Li6AgPdGa4Al6 (P-62m)

This crystal was modelled from Mg3PdGa2Al3 (P-62m; itself a constructed crystal) by replacing Mg by Li, then replacing 50% of the Pd by Ag in an ordered pattern.

Method
We optimised the atoms and lattice with plane-wave r2SCAN in our DFT code, keeping the symmetry. For comparison we relaxed it with the hybrid HSE06 (our DFT code) and PBEsol (our DFT code).

Computing times, on virtual CPUs of a shared AMD EPYC server
Method | k-points | One run
r2SCAN (our DFT code) | 6×5×5 | 72 s on 1 CPU
r2SCAN (VASP) | 6×5×5 | not given
PBEsol (our DFT code) | 6×5×5 | 54 s on 1 CPU
r2SCAN+rVV10 (our DFT code) | 6×5×5 | 70 s on 1 CPU
HSE06 (our DFT code) | 6×5×5 | 62 s on 8 CPUs
One run is the wall time to compute the 18-atom cell from scratch, at fixed geometry with those k-points, plus any analysis of its bands, orbitals and charges, which differs between methods.

HSE06 tends to make a metal's bands too wide and its moments too large, so a GGA is often nearer to measurement. The density of states is a broadened average over interpolated bands, and can be 20% or more from the value at the Fermi level itself.

Structure
{"space_group": "P-62m (No. 189)", "abc_angstrom": [7.425, 7.425, 5.907], "angles": [90, 90, 120], "sites": [["Li", "3f", 0, 0.3736, 0], ["Li", "3g", 0, 0.3689, 0.5], ["Al", "6i", 0, 0.7054, 0.2568], ["Ga", "4h", 0.3333, 0.6667, 0.2505], ["Ag", "1a", 0, 0, 0], ["Pd", "1b", 0, 0, 0.5]]}

Properties
Formation energy (eV/atom): r2SCAN gives −0.318, HSE06 gives −0.338, PBEsol gives −0.322
Volume per atom (Å³): r2SCAN gives 15.67, HSE06 gives 15.79, PBEsol gives 15.48
Bulk modulus (GPa): HSE06 gives 65, PBEsol gives 66
Density of states within 0.4 eV of E_F (states/eV per atom): r2SCAN gives 0.27, HSE06 gives 0.24, PBEsol gives 0.28
Shear modulus (GPa): HSE06 gives 34, PBEsol gives 36
Debye temperature from elasticity (K): HSE06 gives 383, PBEsol gives 389

It has no band gap in r2SCAN, and the states at the Fermi level are mainly Al p and Ga p. It has none in HSE06 either.

Stability
At 0 K, PBEsol finds no imaginary vibration at the zone centre.